Relaxed structures: GaAs/GaP on In0.344Ga0.656P(001)

Each layer is strained to the substrate's lattice, and an alloy is one quasirandom cell.

Bulk GaP, strained in its (001) plane (GaP), relaxed in r2SCAN+rVV10:
{"group": "I-4m2", "cell": {"a": 3.953, "c": 5.293}, "sites": [["Ga", "2d", 0, 0.5, 0.75], ["P", "2b", 0, 0, 0.5]]}

A superlattice of the two layers (6 As, 12 Ga and 6 P atoms), relaxed in r2SCAN:
24
Lattice="3.9527 0 0 0 3.9527 0 0 0 32.986" pbc="T T T"
Ga 0 0 0.693
As 1.976 0 2.118
Ga 1.976 1.976 3.542
As 0 1.976 4.967
Ga 0 0 6.392
As 1.976 0 7.817
Ga 1.976 1.976 9.242
As 0 1.976 10.666
Ga 0 0 12.091
As 1.976 0 13.516
Ga 1.976 1.976 14.941
As 0 1.976 16.363
Ga 0 0 17.788
P 1.976 0 19.112
Ga 1.976 1.976 20.438
P 0 1.976 21.761
Ga 0 0 23.084
P 1.976 0 24.408
Ga 1.976 1.976 25.732
P 0 1.976 27.055
Ga 0 0 28.38
P 1.976 0 29.704
Ga 1.976 1.976 31.028
P 0 1.976 32.354
